Relaxed structures: InAs0.6875Sb0.3125/In0.0625Al0.9375Sb on In0.0625Al0.9375Sb(001)

Each layer is strained to the substrate's lattice, and an alloy is one quasirandom cell.

Bulk InAs0.6875Sb0.3125, strained in its (001) plane (11 As, 16 In and 5 Sb atoms), relaxed in r2SCAN+rVV10:
32
Lattice="8.7497 0 0 0 8.7497 0 0 0 12.5252" pbc="T T T"
In 0.107 0.09 0.797
In 0.005 4.29 0.866
In 4.259 8.747 0.894
In 4.378 4.369 0.958
As 2.157 0.012 2.441
Sb 6.582 0.01 2.42
As 2.169 4.36 2.43
As 6.586 4.358 2.434
In 2.185 2.18 3.943
In 2.171 6.568 3.925
In 6.562 2.269 4.042
In 6.574 6.475 4.022
As 0.031 2.184 5.479
As 4.341 2.184 5.477
As 0.03 6.566 5.481
As 4.342 6.565 5.479
In 0.097 4.374 6.939
In 0.005 0.002 6.996
In 4.37 0.015 7.014
In 4.275 4.362 6.959
As 2.174 0.021 8.525
As 6.577 0.031 8.522
As 2.172 4.351 8.529
Sb 6.574 4.358 8.539
In 2.184 6.551 9.978
In 2.108 2.196 10.073
In 6.562 6.667 10.089
In 6.658 2.097 10.183
As 0.044 2.196 11.741
Sb 4.347 2.192 11.744
Sb 0.036 6.557 11.739
Sb 4.336 6.551 11.742

A superlattice of the two layers (22 Al, 18 As, 26 In and 30 Sb atoms), relaxed in r2SCAN:
96
Lattice="8.7497 0 0 0 8.7497 0 0 0 37.3368" pbc="T T T"
In 0.089 0.002 0.755
In 4.279 8.745 0.768
In 0.002 4.375 0.873
In 4.375 4.378 0.915
As 2.18 4.379 2.407
As 6.571 4.378 2.415
As 2.183 8.745 2.354
Sb 6.562 8.745 2.369
In 2.184 2.168 3.885
In 2.191 6.58 3.903
In 6.562 2.262 3.992
In 6.557 6.485 4.009
As 0.032 2.179 5.437
As 4.339 2.181 5.438
As 0.033 6.572 5.448
As 4.341 6.57 5.481
In 0.093 4.372 6.911
In 4.275 4.354 6.944
In 0.008 0.004 6.972
In 4.368 0.024 7.003
As 2.17 0.022 8.513
As 6.582 0.035 8.508
As 2.167 4.347 8.514
Sb 6.576 4.357 8.534
In 2.181 6.551 9.97
In 2.108 2.193 10.069
In 6.564 6.677 10.086
In 6.664 2.091 10.184
Sb 4.347 2.174 11.744
Sb 0.039 6.565 11.748
Sb 4.333 6.566 11.74
As 0.05 2.187 11.751
In 0.119 0.091 13.356
In 0.005 4.288 13.394
In 4.38 4.368 13.459
In 4.246 8.747 13.454
As 2.186 4.355 14.941
As 6.571 4.351 14.943
As 2.155 0.017 15.042
Sb 6.583 0.013 14.977
In 2.206 2.224 16.519
In 2.182 6.523 16.484
In 6.566 6.453 16.547
In 6.543 2.288 16.585
As 0.017 2.31 18.028
As 0.016 6.438 18.022
As 4.357 2.21 18.107
As 4.358 6.538 18.061
Al 0.019 4.374 19.403
Al 4.354 4.383 19.398
In -0.001 8.748 19.384
Al 4.372 8.74 19.352
Sb 6.559 4.378 20.921
Sb 2.189 4.378 20.959
Sb 2.281 8.745 20.994
Sb 6.466 8.746 20.99
Al 2.203 2.196 22.501
Al 6.545 2.203 22.487
Al 6.547 6.545 22.494
Al 2.201 6.553 22.508
Sb 8.746 2.184 24.021
Sb 8.746 6.565 24.028
Sb 4.378 2.193 24.051
Sb 4.378 6.556 24.054
Al 4.377 0.001 25.586
Al 8.747 0.001 25.577
Al 4.375 4.374 25.58
Al 8.748 4.373 25.571
Sb 2.185 0.001 27.127
Sb 6.564 0.001 27.128
Sb 2.195 4.374 27.109
Sb 6.554 4.374 27.11
Al 2.202 2.198 28.661
Al 6.547 2.196 28.659
Al 2.202 6.552 28.66
Al 6.548 6.554 28.658
Sb 4.377 2.183 30.231
Sb 8.747 2.264 30.159
Sb 8.747 6.485 30.159
Sb 4.377 6.568 30.227
In 0.002 0.001 31.799
Al 4.374 -0.001 31.791
Al 4.383 4.377 31.767
Al 8.741 4.374 31.773
Sb 2.19 4.376 33.292
Sb 6.559 4.376 33.332
Sb 2.276 -0.001 33.427
Sb 6.475 -0.001 33.426
Al 2.21 2.234 34.891
Al 6.54 2.211 34.919
Al 2.203 6.515 34.894
Al 6.547 6.539 34.922
Sb 0.014 2.222 36.402
Sb 0.014 6.529 36.409
Sb 4.361 6.509 36.443
Sb 4.361 2.238 36.451
